Relaxed structures from a DFT study of the ligand transfer F* + SiCl2(CH3)2 → Cl* + SiFCl(CH3)2, which hands Cl to the added Zr atom (originally bonded to 6 F) on β-ZrF4(100) with one added ZrF4 unit

They can include metastable forms and reference structures, such as a clean host or a free molecule. Learned potentials proposed many of the starting structures, and made any amorphous part.

A slab (132 F and 33 Zr atoms), relaxed in r2SCAN+rVV10 with the first 54 atoms held:
165
Lattice="12.5928 0 0 3.1541 12.1914 0 0 0 32.5" pbc="T T F"
F 8.293 0.229 6.013
F 3.203 1.425 6
F 3.574 6.325 6.014
F 11.076 7.521 6
F 10.513 4.226 6.604
F 6.764 6.041 6.618
F 5.794 10.322 6.604
F 14.638 12.137 6.618
F 1.495 4.386 6.896
F 9.369 10.482 6.896
F 5.878 0.895 7.079
F 13.751 6.991 7.079
F 4.005 3.724 7.285
F 11.879 9.819 7.285
Zr 4.113 1.719 7.613
Zr 2.83 5.574 7.57
Zr 11.987 7.815 7.613
Zr 10.704 11.67 7.57
F 10.845 2.102 8.087
F 6.126 8.197 8.088
F 8.74 5.354 8.188
F 4.021 11.45 8.188
F 11.486 5.972 8.32
F 6.767 12.068 8.32
F 4.787 5.819 8.4
F 12.66 11.915 8.4
Zr 11.532 0.152 8.48
Zr 10.416 4.125 8.471
Zr 6.812 6.248 8.48
Zr 5.697 10.221 8.471
F 7.436 0.999 9.049
F 2.662 2.151 9
F 2.717 7.094 9.049
F 10.536 8.247 9.001
F 0.376 1.393 9.327
F 5.309 2.244 9.284
F 8.855 3.015 9.265
F 12.305 3.808 9.312
F 6.688 4.335 9.289
F 8.249 7.488 9.327
F 13.182 8.34 9.285
F 4.135 9.111 9.265
F 7.586 9.904 9.312
F 14.561 10.431 9.289
F 2.225 4.56 9.396
F 10.1 10.656 9.396
F 10.72 0.757 10.428
Zr 7.088 2.545 10.386
Zr 1.327 2.974 10.4
F 10.132 5.055 10.414
F 6.001 6.853 10.428
Zr 2.369 8.641 10.386
Zr 9.201 9.069 10.4
F 5.413 11.15 10.414
F 14.054 7.056 11.427
F 11.03 9.437 11.399
F 6.186 0.98 11.453
F 1.844 1.196 11.456
F 8.639 1.622 11.486
F 3.1 3.366 11.49
F 8.04 4.024 11.466
F 9.711 7.304 11.458
F 3.922 7.736 11.509
F 7.547 8.557 11.55
F 3.323 10.138 11.475
F 8.677 10.73 11.544
F 12.29 2.455 11.566
F 5.621 3.497 11.555
F 13.411 4.636 11.557
F 13.52 9.577 11.576
F 12.231 0.097 12.346
Zr 9.381 5.384 12.332
F 7.49 6.168 12.295
Zr 10.609 1.465 12.366
F 10.303 3.482 12.367
Zr 5.89 7.559 12.368
F 5.585 9.597 12.421
Zr 4.673 11.487 12.351
F 5.089 5.703 12.819
F 11.389 5.684 12.774
F 6.681 11.815 12.768
F 13.007 11.78 12.781
F 10.601 11.349 12.971
Zr 12.143 9.924 13.117
F 4.627 1.796 13.201
Zr 4.301 3.81 13.176
F 2.685 5.187 13.213
Zr 13.393 5.994 13.173
F 12.437 7.893 13.194
Zr 8.699 12.096 13.172
F 2.216 7.46 13.824
F 10.401 9.036 13.81
F 1.499 0.61 13.992
F 9.292 1.799 13.973
F 2.612 2.804 13.967
F 13.049 4.025 14.035
F 8.657 4.325 14.01
F 9.352 6.715 13.952
F 7.144 7.882 14.02
F 4.638 7.953 14.047
F 8.349 10.219 14.038
F 6.916 1.23 14.058
F 11.8 1.834 14.087
F 6.264 3.632 14.054
F 3.87 10.407 14.07
F 13.973 9.767 14.151
Zr 0.977 2.311 15.13
F 4.18 4.436 15.131
F 12.883 6.255 15.111
Zr 8.889 8.402 15.084
Zr 3.043 8.798 15.109
F 11.845 10.836 15.076
F 4.918 0.232 15.163
Zr 7.851 2.756 15.151
F 10.768 7.668 15.781
F 9.624 3.141 16.131
F 3.513 6.91 16.063
F 7.25 9.183 16.115
F 8.274 0.921 16.246
F 2.677 1.437 16.204
F 1.918 3.812 16.239
F 14.026 8.207 16.228
F 0.233 0.688 16.252
F 6.132 2.302 16.322
F 9.703 9.958 16.266
F 7.497 4.393 16.424
F 15.035 10.431 16.419
F 12.164 3.067 16.487
F 8.364 6.959 16.47
F 4.608 9.153 16.487
Zr 11.182 11.183 17.01
Zr 4.548 1.195 17.062
Zr 3.352 5.112 17.051
F 5.429 5.496 17.132
Zr 12.367 7.231 17.131
F 12.148 9.413 17.108
F 6.841 11.486 17.205
F 11.458 5.404 17.253
F 14.072 5.924 17.367
F 6.298 0.002 17.485
F 4.064 3.176 17.474
F 13.075 11.766 17.67
Zr 6.11 9.698 17.848
Zr 15.165 11.818 17.896
Zr 10.713 3.499 17.981
Zr 7.314 5.812 17.975
F 6.245 7.622 18.001
F 4.503 11.203 18.023
F 9.186 4.941 18.243
F 10.568 7.711 18.208
F 11.735 1.526 18.453
F 8.065 9.557 18.483
F 9.308 2.362 18.622
F 13.021 7.665 18.849
F 4.377 1.07 18.931
F 3.515 5.375 18.903
F 10.648 10.365 18.881
F 6.695 4.782 19.41
F 8.297 7.104 19.402
F 11.622 3.995 19.555
F 14.942 10.987 19.562
F 5.661 9.571 19.669
Zr 9.584 8.709 19.767
F 10.728 7.845 20.98
F 8.754 9.788 21.077

A slab (2 C, 2 Cl, 132 F, 6 H, 1 Si and 33 Zr atoms), relaxed in r2SCAN+rVV10 with the first 54 atoms held:
176
Lattice="12.5928 0 0 3.1541 12.1914 0 0 0 32.5" pbc="T T F"
F 8.293 0.229 6.013
F 3.203 1.425 6
F 3.574 6.325 6.014
F 11.076 7.521 6
F 10.513 4.226 6.604
F 6.764 6.041 6.618
F 5.794 10.322 6.604
F 14.638 12.137 6.617
F 1.495 4.386 6.896
F 9.369 10.482 6.896
F 5.878 0.895 7.079
F 13.751 6.991 7.079
F 4.005 3.724 7.285
F 11.879 9.819 7.285
Zr 4.113 1.719 7.613
Zr 2.83 5.574 7.57
Zr 11.987 7.815 7.613
Zr 10.704 11.67 7.57
F 10.845 2.102 8.087
F 6.126 8.197 8.088
F 8.74 5.354 8.188
F 4.021 11.45 8.188
F 11.486 5.972 8.32
F 6.767 12.068 8.32
F 4.787 5.819 8.4
F 12.66 11.915 8.4
Zr 11.532 0.152 8.48
Zr 10.416 4.125 8.471
Zr 6.812 6.248 8.48
Zr 5.697 10.221 8.471
F 7.436 0.999 9.049
F 2.662 2.151 9
F 2.717 7.094 9.049
F 10.536 8.247 9.001
F 0.376 1.393 9.327
F 5.309 2.244 9.284
F 8.855 3.015 9.265
F 12.305 3.808 9.312
F 6.688 4.335 9.289
F 8.249 7.488 9.327
F 13.182 8.34 9.285
F 4.135 9.111 9.265
F 7.586 9.904 9.312
F 14.561 10.431 9.289
F 2.225 4.56 9.396
F 10.1 10.656 9.396
F 10.72 0.757 10.428
Zr 7.088 2.545 10.386
Zr 1.327 2.974 10.4
F 10.132 5.055 10.414
F 6.001 6.853 10.428
Zr 2.369 8.641 10.386
Zr 9.201 9.069 10.4
F 5.413 11.15 10.414
F 14.076 7.05 11.432
F 9.708 7.298 11.448
F 11 9.429 11.441
F 6.194 0.983 11.463
F 1.841 1.194 11.457
F 8.641 1.626 11.482
F 3.102 3.359 11.484
F 5.614 3.496 11.546
F 8.036 4.028 11.469
F 3.926 7.742 11.51
F 3.319 10.141 11.477
F 8.669 10.745 11.527
F 12.288 2.456 11.565
F 13.412 4.631 11.568
F 7.551 8.558 11.554
F 13.511 9.586 11.558
Zr 9.383 5.387 12.333
F 7.492 6.172 12.309
F 12.227 0.098 12.356
Zr 10.608 1.469 12.364
F 10.301 3.485 12.368
Zr 5.892 7.558 12.368
F 5.583 9.594 12.415
Zr 4.671 11.486 12.351
F 5.086 5.7 12.809
F 11.392 5.682 12.763
F 6.677 11.807 12.774
F 13.001 11.785 12.768
F 10.591 11.32 12.997
F 12.46 7.894 13.142
Zr 12.161 9.928 13.13
F 4.627 1.793 13.209
Zr 4.302 3.806 13.167
F 2.684 5.179 13.208
Zr 13.39 5.997 13.181
Zr 8.696 12.085 13.173
F 9.379 6.746 13.938
F 2.216 7.428 13.866
F 1.493 0.608 13.992
F 9.29 1.802 13.967
F 2.602 2.801 13.957
F 6.274 3.634 14.028
F 8.663 4.343 14.02
F 4.634 7.944 14.044
F 7.128 7.891 14.032
F 10.503 9.012 13.951
F 8.37 10.17 13.994
F 6.913 1.213 14.064
F 11.803 1.855 14.084
F 13.055 4.058 14.076
F 14.005 9.756 14.131
F 3.886 10.405 14.072
Zr 0.977 2.304 15.131
Zr 7.847 2.758 15.146
F 4.183 4.437 15.122
F 12.772 6.324 15.104
Zr 8.876 8.398 15.102
Zr 3.065 8.798 15.117
F 11.912 10.877 15.071
F 4.891 0.185 15.152
F 10.622 7.625 16
F 9.639 3.154 16.118
F 3.542 6.926 16.096
F 2.668 1.41 16.199
F 1.94 3.777 16.24
F 14.036 8.208 16.211
F 7.287 9.195 16.174
F 9.696 10.007 16.224
F 0.221 0.682 16.253
F 8.275 0.961 16.258
F 6.081 2.304 16.26
F 8.238 6.893 16.376
F 15.05 10.421 16.423
F 12.173 3.074 16.499
F 7.481 4.337 16.453
F 4.641 9.185 16.479
Zr 3.359 5.101 17.04
Zr 11.178 11.2 16.993
Zr 4.54 1.185 17.057
F 5.418 5.47 17.143
F 12.129 9.391 17.073
Zr 12.396 7.245 17.151
F 11.492 5.42 17.342
F 14.064 5.89 17.273
F 6.849 11.47 17.252
F 6.288 0.046 17.442
F 4.058 3.172 17.482
F 13.088 11.757 17.644
Zr 6.118 9.682 17.894
Zr 15.164 11.809 17.899
Zr 10.705 3.489 17.977
Zr 7.307 5.808 17.976
F 6.183 7.616 17.998
F 4.501 11.194 18.055
F 9.184 4.919 18.228
F 11.742 1.514 18.458
F 10.794 7.71 18.519
F 9.312 2.337 18.609
F 8.065 9.535 18.604
F 13.289 7.681 18.779
F 10.614 10.44 18.782
F 4.377 1.087 18.93
F 3.455 5.395 18.9
F 8.309 7.131 19.219
F 6.681 4.812 19.438
F 11.601 3.949 19.581
F 14.915 10.969 19.566
F 5.621 9.547 19.708
Zr 9.597 8.733 19.901
H 2.489 8.004 20.403
H 12.531 6.058 20.612
Cl 12.068 9.426 21.006
F 8.979 10.125 21.017
F 9.733 7.497 21.322
C 2.385 8.245 21.461
H 2.681 9.281 21.621
C 12.566 6.269 21.68
H 3.055 7.599 22.034
Si 13.246 7.942 22.004
H 13.232 5.537 22.147
H 11.569 6.148 22.098
Cl 13.045 8.415 23.985

A slab (2 C, 2 Cl, 132 F, 6 H, 1 Si and 33 Zr atoms), relaxed in r2SCAN+rVV10 with the first 54 atoms held:
176
Lattice="12.5928 0 0 3.1541 12.1914 0 0 0 32.5" pbc="T T F"
F 8.293 0.229 6.013
F 3.203 1.425 6
F 3.574 6.325 6.014
F 11.076 7.521 6
F 10.513 4.226 6.604
F 6.764 6.041 6.618
F 5.794 10.322 6.604
F 14.638 12.137 6.617
F 1.495 4.386 6.896
F 9.369 10.482 6.896
F 5.878 0.895 7.079
F 13.751 6.991 7.079
F 4.005 3.724 7.285
F 11.879 9.819 7.285
Zr 4.113 1.719 7.613
Zr 2.83 5.574 7.57
Zr 11.987 7.815 7.613
Zr 10.704 11.67 7.57
F 10.845 2.102 8.087
F 6.126 8.197 8.088
F 8.74 5.354 8.188
F 4.021 11.45 8.188
F 11.486 5.972 8.32
F 6.767 12.068 8.32
F 4.787 5.819 8.4
F 12.66 11.915 8.4
Zr 11.532 0.152 8.48
Zr 10.416 4.125 8.471
Zr 6.812 6.248 8.48
Zr 5.697 10.221 8.471
F 7.436 0.999 9.049
F 2.662 2.151 9
F 2.717 7.094 9.049
F 10.536 8.247 9.001
F 0.376 1.393 9.327
F 5.309 2.244 9.284
F 8.855 3.015 9.265
F 12.305 3.808 9.312
F 6.688 4.335 9.289
F 8.249 7.488 9.327
F 13.182 8.34 9.285
F 4.135 9.111 9.265
F 7.586 9.904 9.312
F 14.561 10.431 9.289
F 2.225 4.56 9.396
F 10.1 10.656 9.396
F 10.72 0.757 10.428
Zr 7.088 2.545 10.386
Zr 1.327 2.974 10.4
F 10.132 5.055 10.414
F 6.001 6.853 10.428
Zr 2.369 8.641 10.386
Zr 9.201 9.069 10.4
F 5.413 11.15 10.414
F 14.076 7.049 11.431
F 9.709 7.298 11.449
F 10.999 9.427 11.439
F 6.193 0.984 11.466
F 1.841 1.195 11.457
F 8.641 1.626 11.482
F 3.101 3.36 11.486
F 5.614 3.495 11.545
F 8.035 4.028 11.469
F 3.927 7.742 11.509
F 3.319 10.141 11.478
F 8.668 10.747 11.524
F 12.289 2.455 11.565
F 13.414 4.63 11.57
F 7.552 8.558 11.554
F 13.51 9.586 11.555
Zr 9.384 5.387 12.333
F 7.493 6.172 12.31
F 12.227 0.098 12.357
Zr 10.609 1.469 12.363
F 10.301 3.485 12.366
Zr 5.892 7.558 12.369
F 5.584 9.595 12.415
Zr 4.671 11.486 12.351
F 5.086 5.701 12.811
F 11.392 5.681 12.766
F 6.676 11.809 12.776
F 12.999 11.785 12.762
F 10.589 11.317 12.992
F 12.459 7.893 13.14
Zr 12.161 9.926 13.126
F 4.629 1.793 13.216
Zr 4.302 3.805 13.169
F 2.684 5.18 13.215
Zr 13.391 5.997 13.185
Zr 8.696 12.084 13.173
F 9.38 6.748 13.94
F 2.216 7.434 13.857
F 1.492 0.609 13.994
F 9.289 1.802 13.963
F 2.6 2.801 13.958
F 6.28 3.632 14.022
F 8.667 4.345 14.02
F 4.635 7.947 14.043
F 7.128 7.889 14.033
F 10.508 9.012 13.956
F 8.371 10.165 13.986
F 6.914 1.206 14.071
F 11.802 1.853 14.087
F 13.051 4.056 14.076
F 14.002 9.758 14.128
F 3.886 10.407 14.072
Zr 0.976 2.306 15.134
Zr 7.851 2.76 15.144
F 4.189 4.427 15.124
F 12.786 6.324 15.11
Zr 8.876 8.397 15.103
Zr 3.061 8.798 15.113
F 11.916 10.89 15.06
F 4.89 0.181 15.157
F 10.614 7.626 16.018
F 9.64 3.156 16.116
F 3.537 6.92 16.081
F 2.67 1.414 16.202
F 1.936 3.788 16.239
F 14.039 8.212 16.214
F 7.279 9.203 16.168
F 9.688 10.022 16.203
F 0.227 0.689 16.261
F 8.282 0.966 16.257
F 6.082 2.305 16.255
F 7.482 4.34 16.448
F 8.227 6.899 16.379
F 15.039 10.432 16.413
F 12.175 3.078 16.504
F 4.629 9.178 16.483
Zr 3.361 5.104 17.041
Zr 11.175 11.202 16.974
Zr 4.544 1.19 17.055
F 5.423 5.478 17.126
F 12.122 9.395 17.054
Zr 12.407 7.253 17.174
F 14.072 5.903 17.304
F 6.848 11.478 17.273
F 6.296 0.055 17.438
F 11.504 5.424 17.355
F 4.058 3.17 17.479
F 13.07 11.755 17.666
Zr 6.108 9.684 17.888
Zr 15.155 11.806 17.9
Zr 10.707 3.502 17.98
Zr 7.302 5.805 17.971
F 6.179 7.618 18.006
F 4.493 11.185 18.053
F 9.187 4.939 18.211
F 11.715 1.511 18.452
F 10.791 7.716 18.538
F 9.292 2.363 18.607
F 8.065 9.524 18.585
F 10.576 10.416 18.744
F 13.275 7.733 18.789
F 4.425 1.097 18.936
F 3.492 5.377 18.897
F 8.297 7.125 19.237
F 6.692 4.767 19.413
F 11.574 3.936 19.599
F 14.906 10.967 19.561
F 5.665 9.576 19.716
Zr 9.58 8.732 19.88
H 8.533 0.579 20.089
H 6.875 0.103 20.562
C 7.861 0.391 20.927
Cl 12.045 9.491 21.041
F 8.952 10.141 21.005
F 9.756 7.536 21.324
H 7.767 1.334 21.472
Si 11.716 11.325 22.076
Cl 13.612 11.904 22.598
H 9.762 10.533 23.3
C 10.739 10.924 23.581
H 11.256 10.184 24.192
H 10.598 11.827 24.179

A slab (2 C, 2 Cl, 132 F, 6 H, 1 Si and 33 Zr atoms), relaxed in r2SCAN+rVV10 with the first 54 atoms held:
176
Lattice="12.5928 0 0 3.1541 12.1914 0 0 0 32.5" pbc="T T F"
F 8.293 0.229 6.013
F 3.203 1.425 6
F 3.574 6.325 6.014
F 11.076 7.521 6
F 10.513 4.226 6.604
F 6.764 6.041 6.618
F 5.794 10.322 6.604
F 14.638 12.137 6.617
F 1.495 4.386 6.896
F 9.369 10.482 6.896
F 5.878 0.895 7.079
F 13.751 6.991 7.079
F 4.005 3.724 7.285
F 11.879 9.819 7.285
Zr 4.113 1.719 7.613
Zr 2.83 5.574 7.57
Zr 11.987 7.815 7.613
Zr 10.704 11.67 7.57
F 10.845 2.102 8.087
F 6.126 8.197 8.088
F 8.74 5.354 8.188
F 4.021 11.45 8.188
F 11.486 5.972 8.32
F 6.767 12.068 8.32
F 4.787 5.819 8.4
F 12.66 11.915 8.4
Zr 11.532 0.152 8.48
Zr 10.416 4.125 8.471
Zr 6.812 6.248 8.48
Zr 5.697 10.221 8.471
F 7.436 0.999 9.049
F 2.662 2.151 9
F 2.717 7.094 9.049
F 10.536 8.247 9.001
F 0.376 1.393 9.327
F 5.309 2.244 9.284
F 8.855 3.015 9.265
F 12.305 3.808 9.312
F 6.688 4.335 9.289
F 8.249 7.488 9.327
F 13.182 8.34 9.285
F 4.135 9.111 9.265
F 7.586 9.904 9.312
F 14.561 10.431 9.289
F 2.225 4.56 9.396
F 10.1 10.656 9.396
F 10.72 0.757 10.428
Zr 7.088 2.545 10.386
Zr 1.327 2.974 10.4
F 10.132 5.055 10.414
F 6.001 6.853 10.428
Zr 2.369 8.641 10.386
Zr 9.201 9.069 10.4
F 5.413 11.15 10.414
F 14.066 7.052 11.43
F 9.707 7.295 11.444
F 11.013 9.42 11.42
F 6.19 0.982 11.458
F 1.843 1.196 11.456
F 8.639 1.626 11.485
F 3.098 3.366 11.493
F 5.615 3.499 11.546
F 8.034 4.032 11.467
F 3.926 7.741 11.51
F 3.321 10.142 11.473
F 8.661 10.734 11.536
F 12.288 2.458 11.563
F 13.415 4.635 11.565
F 7.552 8.553 11.557
F 13.519 9.58 11.572
Zr 9.381 5.385 12.332
F 7.485 6.171 12.321
F 12.231 0.101 12.351
Zr 10.609 1.469 12.362
F 10.298 3.483 12.364
Zr 5.892 7.559 12.372
F 5.584 9.597 12.418
Zr 4.671 11.487 12.35
F 5.084 5.702 12.817
F 11.39 5.679 12.776
F 6.677 11.81 12.772
F 13.009 11.783 12.766
F 10.593 11.333 12.944
Zr 12.152 9.931 13.121
F 4.633 1.793 13.2
Zr 4.303 3.806 13.173
F 2.683 5.183 13.228
Zr 13.392 5.998 13.181
F 12.445 7.892 13.169
Zr 8.696 12.087 13.171
F 2.216 7.456 13.838
F 9.366 6.748 13.922
F 10.465 9.038 13.901
F 1.494 0.61 13.994
F 9.289 1.797 13.968
F 2.613 2.796 13.969
F 6.28 3.618 14.027
F 8.667 4.339 14.02
F 4.637 7.949 14.044
F 7.129 7.913 14.044
F 8.363 10.195 14.035
F 6.916 1.193 14.081
F 11.799 1.854 14.082
F 13.051 4.041 14.052
F 3.868 10.404 14.065
F 13.967 9.759 14.171
F 11.858 10.921 15.036
F 4.872 0.209 15.149
Zr 0.974 2.312 15.129
Zr 7.852 2.751 15.148
F 4.196 4.423 15.13
F 12.848 6.289 15.12
Zr 8.891 8.393 15.102
Zr 3.058 8.795 15.116
F 10.687 7.604 15.885
F 9.635 3.158 16.126
F 3.541 6.905 16.065
F 0.192 0.697 16.233
F 2.648 1.418 16.224
F 1.927 3.81 16.229
F 8.281 0.97 16.275
F 6.091 2.289 16.276
F 14.073 8.187 16.251
F 7.334 9.164 16.251
F 9.715 9.966 16.256
F 7.466 4.338 16.437
F 8.287 6.866 16.366
F 15.066 10.419 16.429
F 12.175 3.093 16.498
F 4.65 9.166 16.474
Zr 3.355 5.106 17.048
F 12.173 9.412 16.978
Zr 11.193 11.199 16.98
Zr 4.536 1.18 17.052
F 5.421 5.497 17.132
Zr 12.387 7.259 17.158
F 6.853 11.459 17.236
F 6.288 0.01 17.442
F 11.474 5.439 17.367
F 14.075 5.918 17.362
F 4.056 3.166 17.472
F 13.098 11.767 17.637
Zr 7.315 5.809 17.949
Zr 6.082 9.692 17.906
Zr 15.168 11.823 17.894
Zr 10.714 3.485 17.987
F 6.228 7.625 18.029
F 4.516 11.238 18.012
F 9.158 4.867 18.231
F 10.664 7.843 18.329
F 11.781 1.533 18.466
F 9.34 2.301 18.609
F 13.121 7.733 18.835
F 7.96 9.632 18.792
F 10.711 10.388 18.78
F 4.385 1.071 18.928
F 3.505 5.355 18.905
F 8.396 7.086 19.171
F 6.672 4.851 19.444
F 11.534 3.966 19.621
F 14.944 10.988 19.561
F 5.437 9.522 19.669
Zr 9.608 8.755 19.867
F 10.587 7.629 21.025
F 9.614 10.221 21.063
H 8.104 4.795 21.273
H 9.745 5.468 21.462
Cl 7.541 8.151 21.716
C 8.839 5.17 21.988
H 9.095 4.357 22.673
Si 8.128 6.543 22.982
H 5.819 5.767 23.193
C 6.578 6.131 23.889
Cl 9.516 7.319 24.263
H 6.183 7.002 24.413
H 6.778 5.348 24.623

A slab (1 Cl, 131 F and 33 Zr atoms), relaxed in r2SCAN+rVV10 with the first 54 atoms held:
165
Lattice="12.5928 0 0 3.1541 12.1914 0 0 0 32.5" pbc="T T F"
F 8.293 0.229 6.013
F 3.203 1.425 6
F 3.574 6.325 6.014
F 11.076 7.521 6
F 10.513 4.226 6.604
F 6.764 6.041 6.618
F 5.794 10.322 6.604
F 14.638 12.137 6.618
F 1.495 4.386 6.896
F 9.369 10.482 6.896
F 5.878 0.895 7.079
F 13.751 6.991 7.079
F 4.005 3.724 7.285
F 11.879 9.819 7.285
Zr 4.113 1.719 7.613
Zr 2.83 5.574 7.57
Zr 11.987 7.815 7.613
Zr 10.704 11.67 7.57
F 10.845 2.102 8.087
F 6.126 8.197 8.088
F 8.74 5.354 8.188
F 4.021 11.45 8.188
F 11.486 5.972 8.32
F 6.767 12.068 8.32
F 4.787 5.819 8.4
F 12.66 11.915 8.4
Zr 11.532 0.152 8.48
Zr 10.416 4.125 8.471
Zr 6.812 6.248 8.48
Zr 5.697 10.221 8.471
F 7.436 0.999 9.049
F 2.662 2.151 9
F 2.717 7.094 9.049
F 10.536 8.247 9.001
F 0.376 1.393 9.327
F 5.309 2.244 9.284
F 8.855 3.015 9.265
F 12.305 3.808 9.312
F 6.688 4.335 9.289
F 8.249 7.488 9.327
F 13.182 8.34 9.285
F 4.135 9.111 9.265
F 7.586 9.904 9.312
F 14.561 10.431 9.289
F 2.225 4.56 9.396
F 10.1 10.656 9.396
F 10.72 0.757 10.428
Zr 7.088 2.545 10.386
Zr 1.327 2.974 10.4
F 10.132 5.055 10.414
F 6.001 6.853 10.428
Zr 2.369 8.641 10.386
Zr 9.201 9.069 10.4
F 5.413 11.15 10.414
F 14.102 7.038 11.434
F 9.704 7.287 11.422
F 6.196 0.978 11.468
F 1.835 1.19 11.459
F 8.637 1.636 11.484
F 3.106 3.347 11.48
F 5.612 3.484 11.544
F 8.024 4.049 11.466
F 3.929 7.753 11.511
F 7.55 8.561 11.54
F 10.964 9.419 11.494
F 13.5 9.591 11.541
F 3.309 10.152 11.478
F 8.665 10.753 11.525
F 12.283 2.454 11.557
F 13.416 4.618 11.589
Zr 9.387 5.393 12.331
F 12.218 0.098 12.383
Zr 10.609 1.47 12.361
F 10.288 3.484 12.362
F 7.496 6.191 12.361
Zr 5.893 7.563 12.37
F 5.572 9.595 12.4
Zr 4.668 11.486 12.354
F 12.98 11.787 12.739
F 5.085 5.698 12.791
F 11.398 5.665 12.753
F 6.675 11.791 12.799
F 12.473 7.887 13.069
Zr 12.18 9.921 13.148
F 10.581 11.275 13.055
F 4.626 1.789 13.233
Zr 4.299 3.806 13.16
F 2.687 5.181 13.19
Zr 13.387 6.005 13.195
Zr 8.699 12.074 13.172
F 9.441 6.807 13.893
F 2.209 7.403 13.906
F 1.487 0.615 13.993
F 6.931 1.214 14.027
F 9.307 1.799 13.968
F 2.588 2.811 13.956
F 6.282 3.649 14.015
F 8.669 4.37 14.03
F 4.627 7.929 14.044
F 7.109 8 14.014
F 8.423 10.12 13.987
F 11.818 1.904 14.071
F 13.074 4.119 14.146
F 10.643 8.979 14.144
F 14.04 9.752 14.102
F 3.91 10.403 14.081
F 4.911 0.133 15.146
Zr 0.977 2.307 15.144
Zr 7.847 2.758 15.126
F 4.179 4.452 15.108
F 12.656 6.421 15.103
Zr 8.873 8.372 15.132
Zr 3.086 8.797 15.132
F 12.005 10.938 15.076
F 7.976 6.683 15.981
F 9.642 3.178 16.097
F 3.553 6.961 16.138
F 0.196 0.695 16.244
F 2.672 1.374 16.187
F 6.043 2.252 16.172
F 14.022 8.237 16.172
F 9.693 10.09 16.181
F 8.279 0.986 16.252
F 1.966 3.732 16.285
F 10.415 7.582 16.274
F 7.432 9.095 16.42
F 15.086 10.414 16.435
F 12.176 3.093 16.51
F 7.432 4.215 16.526
F 4.707 9.207 16.474
Zr 4.536 1.16 17.043
Zr 3.376 5.094 17.036
F 12.057 9.353 17.023
Zr 11.181 11.225 16.952
F 5.422 5.514 17.101
F 14.07 5.887 17.201
Zr 12.437 7.258 17.191
F 6.879 11.416 17.233
F 11.528 5.445 17.42
F 6.31 0.084 17.469
F 4.107 3.161 17.458
F 13.09 11.725 17.643
Zr 7.34 5.863 17.842
Zr 15.163 11.815 17.909
Zr 10.695 3.496 17.98
Zr 6.071 9.697 17.986
F 4.523 11.253 18.03
F 6.162 7.644 18.128
F 9.175 4.924 18.197
F 8.603 7.404 18.354
F 11.735 1.519 18.46
F 9.297 2.326 18.57
F 13.475 7.783 18.683
F 10.597 10.426 18.722
F 4.322 1.058 18.914
F 3.448 5.335 18.893
F 11.034 7.686 18.871
F 7.947 9.788 19.031
F 6.767 5.099 19.458
F 11.522 3.936 19.618
F 14.948 10.959 19.561
F 5.41 9.578 19.738
Zr 9.581 8.737 19.777
F 10.462 9.631 21.177
Cl 8.465 7.356 21.307
